Relaxed structures from a DFT study of these cases:
- the sublimation Al2(C7H17N2O)2(Me)4(s) → Al2(C7H17N2O)2(Me)4(g) (C7H17N2O has SMILES CN(C)CC([O-])CN(C)C); molecular crystal, 1 formula unit per primitive cell, hypothetical packing copied from the In analogue, an ordered model of a disordered crystal
- the sublimation 1/2 Al2(C7H17N2O)2(Me)4(s) → AlC9H23N2O(g) (C7H17N2O has SMILES CN(C)CC([O-])CN(C)C); molecular crystal, 1 formula unit per primitive cell, hypothetical packing copied from the In analogue, an ordered model of a disordered crystal
- solid Al2(C7H17N2O)2(Me)4 (C7H17N2O has SMILES CN(C)CC([O-])CN(C)C); molecular crystal, 1 formula unit per primitive cell, hypothetical packing copied from the In analogue, an ordered model of a disordered crystal
- gaseous Al2(C7H17N2O)2(Me)4 (C7H17N2O has SMILES CN(C)CC([O-])CN(C)C); 1 formula unit per primitive cell, hypothetical packing copied from the In analogue, an ordered model of a disordered crystal
- gaseous AlC9H23N2O, the monomer of Al2(C7H17N2O)2(Me)4 (C7H17N2O has SMILES CN(C)CC([O-])CN(C)C); 1 formula unit per primitive cell, hypothetical packing copied from the In analogue, an ordered model of a disordered crystal

They can include metastable forms, forms that only their symmetry keeps from distorting, and reference structures, such as a clean host or a free molecule. Many lattices were held, and may come from another functional.

The crystal (AlC9H23N2O), relaxed in rev-vdW-DF2 with the lattice free:
{"group": "P-1", "cell": {"a": 7.929, "b": 8.345, "c": 9.749, "alpha": 68.25, "beta": 85.55, "gamma": 83.19}, "sites": [["Al", "2i", 0.4271, 0.4263, 0.6537], ["C", "2i", 0.0182, 0.5558, 0.7062], ["C", "2i", 0.1777, 0.9437, 0.132], ["C", "2i", 0.1931, 0.6049, 0.8723], ["C", "2i", 0.2174, 0.7727, 0.6109], ["C", "2i", 0.263, 0.7579, 0.4606], ["C", "2i", 0.2701, 0.245, 0.6841], ["C", "2i", 0.3072, 0.9348, 0.352], ["C", "2i", 0.4087, 0.1101, 0.1124], ["C", "2i", 0.4311, 0.5363, 0.2039], ["H", "2i", 0.0032, 0.5703, 0.2078], ["H", "2i", 0.0097, 0.5456, 0.5979], ["H", "2i", 0.083, 0.056, 0.1268], ["H", "2i", 0.0842, 0.3466, 0.2822], ["H", "2i", 0.0884, 0.6945, 0.8939], ["H", "2i", 0.1062, 0.8698, 0.6036], ["H", "2i", 0.1175, 0.8247, 0.1953], ["H", "2i", 0.1519, 0.7206, 0.4208], ["H", "2i", 0.1729, 0.2895, 0.5989], ["H", "2i", 0.1811, 0.4738, 0.9544], ["H", "2i", 0.2008, 0.2067, 0.7924], ["H", "2i", 0.2035, 0.0338, 0.3622], ["H", "2i", 0.206, 0.9469, 0.0187], ["H", "2i", 0.3027, 0.6033, 0.2032], ["H", "2i", 0.3149, 0.6456, 0.8866], ["H", "2i", 0.3267, 0.818, 0.6449], ["H", "2i", 0.3267, 0.226, 0.1178], ["H", "2i", 0.3377, 0.1256, 0.6757], ["H", "2i", 0.415, 0.3969, 0.2369], ["H", "2i", 0.4242, 0.9646, 0.3884], ["H", "2i", 0.4265, 0.1243, 0.9956], ["H", "2i", 0.4664, 0.8904, 0.8451], ["H", "2i", 0.4809, 0.5806, 0.0887], ["N", "2i", 0.1865, 0.6027, 0.7228], ["N", "2i", 0.3345, 0.9491, 0.1984], ["O", "2i", 0.3993, 0.6243, 0.4805]]}

A free molecule (2 Al, 18 C, 46 H, 4 N and 2 O atoms), relaxed in rev-vdW-DF2:
72
pbc="F F F"
H 0.753 2.694 -4.006
H -0.574 2.912 -2.85
H 0.533 4.282 -3.193
H 3.41 2.708 -1.533
H 2.873 4.152 -2.459
H 3.017 2.556 -3.264
H -3.199 4.181 1.229
H -3.933 2.568 1.53
H -3.017 2.852 0.038
H -2.828 2.388 3.633
H -2.072 3.999 3.417
H -1.057 2.552 3.741
H -0.753 -2.694 4.006
H 0.574 -2.912 2.85
H -0.533 -4.282 3.193
H -3.41 -2.708 1.533
H -2.873 -4.152 2.459
H -3.017 -2.556 3.264
H 3.199 -4.181 -1.229
H 3.933 -2.568 -1.53
H 3.017 -2.852 -0.038
H 2.828 -2.388 -3.633
H 2.072 -3.999 -3.417
H 1.057 -2.552 -3.741
H 1.79 3.09 0.013
H 0.8 4.37 -0.754
H 0.195 3.023 1.903
H -0.744 4.317 1.097
H -1.79 -3.09 -0.013
H -0.8 -4.37 0.754
H -0.195 -3.023 -1.903
H 0.744 -4.317 -1.097
H -1.13 2.758 -0.844
H 1.13 -2.758 0.844
H 3.087 -0.599 0.175
H 3.056 1.146 -0.04
H 3.573 0.101 -1.379
H -0.725 0.657 -3.005
H -0.401 -1.07 -3.055
H 0.768 0.068 -3.755
H -3.087 0.599 -0.175
H -3.056 -1.146 0.04
H -3.573 -0.101 1.379
H 0.725 -0.657 3.005
H 0.401 1.07 3.055
H -0.768 -0.068 3.755
N 1.353 2.716 -1.992
N -1.849 2.623 1.79
N -1.353 -2.716 1.992
N 1.849 -2.623 -1.79
O -0.072 1.194 -0.009
O 0.072 -1.194 0.009
C 0.469 3.177 -3.061
C 2.735 3.055 -2.325
C -3.057 3.083 1.11
C -1.953 2.91 3.218
C -0.469 -3.177 3.061
C -2.735 -3.055 2.325
C 3.057 -3.083 -1.11
C 1.953 -2.91 -3.218
C 0.965 3.268 -0.696
C -0.644 3.211 1.212
C -0.965 -3.268 0.696
C 0.644 -3.211 -1.212
C -0.289 2.595 -0.14
C 0.289 -2.595 0.14
C 2.845 0.194 -0.554
C 0.081 -0.089 -2.905
C -2.845 -0.194 0.554
C -0.081 0.089 2.905
Al 0.951 0.053 -1.127
Al -0.951 -0.053 1.127

A free molecule (2 Al, 18 C, 46 H, 4 N and 2 O atoms), relaxed in rev-vdW-DF2:
72
pbc="F F F"
H -2.499 -3.462 0.842
H -2.079 -2.166 1.987
H -3.797 -2.655 1.786
H -3.995 -1.294 -1.655
H -4.883 -2.265 -0.432
H -3.462 -2.957 -1.282
H -1.312 3.863 0.303
H -2.259 3.517 -1.182
H -1.263 2.234 -0.443
H -4.225 4.296 -0.075
H -3.415 4.563 1.499
H -4.833 3.467 1.383
H 4.401 0.59 -4.645
H 3.25 1.731 -3.896
H 2.641 0.396 -4.928
H 3.693 -2.171 -2.417
H 2.861 -1.984 -3.994
H 4.61 -1.613 -3.834
H 4.051 -2.101 1.374
H 2.9 -1.903 2.74
H 2.282 -2.301 1.122
H 3.551 0.327 3.294
H 4.885 0.111 2.112
H 3.79 1.529 1.996
H -3.712 0.424 -0.139
H -4.389 -0.374 1.315
H -3.585 1.935 2.435
H -1.875 2.402 2.32
H 1.242 -0.469 -2.888
H 1.849 1.067 -2.211
H 3.231 1.075 -0.178
H 4.182 -0.429 -0.352
H -2.32 -0.019 2.547
H 2.167 -1.698 -0.947
H -0.863 0.759 -2.595
H -2.551 0.484 -2.179
H -1.668 -0.724 -3.13
H 0.004 -3.267 0.198
H 0.417 -2.957 -1.494
H -1.188 -3.546 -1.082
H -0.459 -0.403 3.717
H 0.276 -1.825 2.965
H 1.27 -0.688 3.891
H 1.624 2.727 0.858
H 0.215 2.889 1.9
H 1.773 2.479 2.61
N -2.978 -1.516 0.178
N -3.07 2.663 0.556
N 3.359 -0.159 -2.981
N 2.919 -0.29 1.38
O -1.133 0.212 0.875
O 0.844 -0.281 -0.241
C -2.832 -2.506 1.263
C -3.886 -2.037 -0.855
C -1.913 3.09 -0.228
C -3.924 3.802 0.862
C 3.411 0.678 -4.173
C 3.639 -1.549 -3.322
C 3.047 -1.732 1.667
C 3.843 0.462 2.242
C -3.47 -0.234 0.709
C -2.709 1.921 1.762
C 2.073 -0.01 -2.302
C 3.201 -0.019 -0.043
C -2.372 0.438 1.538
C 2.07 -0.597 -0.89
C -1.575 -0.024 -2.279
C -0.394 -2.854 -0.749
C 0.436 -0.75 3.169
C 1.122 2.286 1.739
Al -0.962 -0.935 -0.617
Al 0.719 0.35 1.523

A free molecule (1 Al, 9 C, 23 H, 2 N and 1 O atoms), relaxed in rev-vdW-DF2:
36
pbc="F F F"
H 3.301 0.758 1.124
H 2.524 -0.415 0.031
H 3.104 1.158 -0.618
H 0.51 3.105 1.159
H 1.948 3.241 0.089
H 2.138 2.75 1.803
H -0.82 -1.936 -3.768
H -1.282 -3.485 -2.987
H 0.117 -2.578 -2.376
H -3.48 -2.825 -2.503
H -3.267 -1.223 -3.282
H -3.8 -1.337 -1.571
H -1.769 0.686 3.34
H -1.636 1.834 2.007
H -0.611 2.015 3.45
H 2.36 -1.404 2.652
H 1.165 -1.316 3.955
H 2.257 0.041 3.686
H -0.486 1.723 -0.387
H 0.873 1.463 -1.528
H -2.117 0.041 -0.943
H -1.183 0.156 -2.472
H 0.756 -0.946 -1.237
O -0.215 -0.91 0.585
N 1.325 1.252 0.557
N -1.771 -1.797 -1.85
Al 0.316 0.077 1.957
C 2.644 0.653 0.251
C 1.49 2.674 0.919
C -0.895 -2.475 -2.791
C -3.143 -1.792 -2.328
C -1.042 1.275 2.752
C 1.657 -0.725 3.163
C 0.397 1.096 -0.599
C -1.325 -0.449 -1.535
C -0.042 -0.383 -0.702

A free molecule (1 Al, 9 C, 23 H, 2 N and 1 O atoms), relaxed in rev-vdW-DF2:
36
pbc="F F F"
H 3.452 -0.967 -0.403
H 2.568 0.322 0.454
H 2.978 -1.201 1.316
H 0.6 -3.23 -0.658
H 1.853 -3.305 0.63
H 2.321 -2.985 -1.071
H -3.062 3.098 3.024
H -2.697 1.452 3.609
H -3.835 1.686 2.239
H -2.117 3.899 1.001
H -2.866 2.561 0.067
H -1.1 2.826 -0.016
H -1.206 -0.972 -3.381
H -1.33 -1.991 -1.947
H -0.104 -2.338 -3.19
H 2.839 -0.452 -3.159
H 2.843 1.067 -2.233
H 1.853 0.908 -3.69
H -0.559 -1.673 0.584
H 0.624 -1.349 1.894
H -2.22 0.199 0.739
H -1.479 0.022 2.361
H 0.643 1.041 1.376
O -0.04 0.831 -0.569
N 1.394 -1.352 -0.106
N -1.753 1.999 1.809
Al 0.662 -0.296 -1.745
C 2.676 -0.764 0.347
C 1.55 -2.806 -0.308
C -2.893 2.057 2.711
C -1.967 2.866 0.653
C -0.605 -1.524 -2.637
C 2.198 0.369 -2.791
C 0.309 -1.058 0.874
C -1.452 0.624 1.434
C -0.076 0.434 0.782
